Relaxed surfaces of FeSiB (C2/m)

Miller indices refer to the conventional cell with roughly a = 7.1 Å, b = 3.1 Å, c = 5.7 Å, beta = 108.4°. A slab's termination, or an adsorbate's site, needn't be the most stable one. Unless it was free, the lattice is the bulk crystal's, which may come from another functional.

A (11-1) slab (20 B, 20 Fe and 20 Si atoms), relaxed in r2SCAN with the first 20 atoms held:
60
Lattice="5.8554 0 0 -1.2879 7.6342 0 0 0 26.1878" pbc="T T F"
B 0.738 3.357 10.881
B 0.094 7.174 10.881
Si 3.815 1.897 11.071
Si 3.171 5.714 11.071
Si 1.656 2.22 12.435
Si 1.012 6.037 12.435
B 4.734 0.76 12.625
B 4.09 4.577 12.625
Fe 0.77 0.097 12.87
Fe 0.126 3.915 12.87
Fe 3.84 2.553 13.318
Fe 3.196 6.37 13.318
B -0.123 1.89 13.563
B -0.767 5.707 13.563
Si 2.954 0.431 13.753
Si 2.31 4.248 13.753
Si 0.795 0.753 15.117
Si 0.151 4.57 15.117
B 3.228 3.111 15.307
B 2.584 6.928 15.307
Si 4.014 1.232 7.074
Si 3.37 5.049 7.074
B 0.543 3.523 7.557
B -0.101 7.34 7.557
Fe 2.399 2.896 7.683
Fe 1.755 6.713 7.683
Fe 0.285 1.561 8.027
Fe -0.359 5.378 8.027
B 2.209 0.937 8.072
B 1.565 4.754 8.072
Si 4.573 3.266 8.338
Si 3.929 7.083 8.338
Si 2.51 3.7 9.784
Si 1.866 7.517 9.784
B -0.26 2.221 9.942
B -0.904 6.038 9.942
Fe 1.636 1.557 10.218
Fe 0.992 5.375 10.218
Fe 5.344 0.203 10.617
Fe 4.7 4.021 10.617
Fe 5.122 2.447 15.571
Fe 4.478 6.264 15.571
Fe 2.974 1.093 15.97
Fe 2.33 4.91 15.97
B 4.87 0.43 16.246
B 4.226 4.247 16.246
Si 1.456 2.768 16.404
Si 0.812 6.585 16.404
Si 5.249 3.202 17.85
Si 4.605 7.019 17.85
B 2.401 1.713 18.116
B 1.757 5.53 18.116
Fe 4.325 1.089 18.16
Fe 3.681 4.907 18.16
Fe 1.567 3.572 18.504
Fe 0.923 7.389 18.504
B 3.423 2.945 18.631
B 2.779 6.762 18.631
Si 0.596 1.418 19.113
Si -0.048 5.235 19.113

A (11-2) slab (24 B, 24 Fe and 24 Si atoms), relaxed in r2SCAN with the first 24 atoms held:
72
Lattice="7.3798 0 0 0.3451 7.7344 0 0 0 25.9439" pbc="T T F"
B 5.806 2.312 11.271
B 5.979 6.179 11.271
Fe 4.925 0.395 11.705
Si 3.711 2.376 11.664
Fe 5.097 4.262 11.705
Si 3.883 6.243 11.664
Fe 7.307 1.276 12.138
Fe 7.48 5.143 12.138
Si 1.314 3.161 12.179
Si 1.487 7.028 12.179
B 6.598 3.226 12.572
B 6.771 7.093 12.572
B 3.756 1.099 13.372
B 3.928 4.966 13.372
Si 1.66 1.163 13.765
Fe 3.047 3.049 13.806
Si 1.833 5.031 13.765
Fe 3.219 6.916 13.806
Fe 5.257 0.063 14.239
Fe 5.429 3.93 14.239
Si 6.644 1.948 14.28
Si 6.816 5.815 14.28
B 4.548 2.013 14.673
B 4.72 5.88 14.673
Si 7.389 0.839 7.302
Si 7.561 4.706 7.302
B 2.042 0.7 7.371
B 2.215 4.567 7.371
Fe 1.455 2.708 7.583
Fe 1.627 6.576 7.583
Si 5.193 1.622 7.906
Si 5.365 5.49 7.906
Fe 3.828 3.567 8.07
Fe 4.001 7.434 8.07
B 3.103 1.695 8.202
B 3.276 5.562 8.202
B 0.411 3.518 9.153
B 0.584 7.385 9.153
Si 5.702 3.546 9.507
Si 5.875 7.413 9.507
Fe 6.942 1.59 9.619
Fe 7.115 5.457 9.619
Si 3.159 0.514 10.112
Fe 1.944 2.463 10.078
Si 3.331 4.381 10.112
Fe 2.116 6.33 10.078
B 1.059 0.545 10.454
B 1.231 4.412 10.454
B 1.916 3.78 15.49
B 2.088 7.647 15.49
Si 7.196 3.811 15.832
Si 7.368 7.678 15.832
Fe 1.031 1.861 15.866
Fe 1.203 5.728 15.866
Fe 3.412 2.735 16.325
Fe 3.585 6.602 16.325
Si 4.652 0.779 16.437
Si 4.825 4.646 16.437
B 2.563 0.807 16.791
B 2.736 4.674 16.791
B 7.251 2.629 17.742
B 7.424 6.497 17.742
Fe 6.526 0.758 17.874
Fe 6.699 4.625 17.874
Si 5.162 2.702 18.038
Si 5.334 6.569 18.038
Fe 1.52 1.616 18.361
Fe 1.692 5.483 18.361
Si 2.965 3.486 18.642
B 0.932 3.624 18.573
Si 3.138 7.353 18.642
B 1.105 7.492 18.573
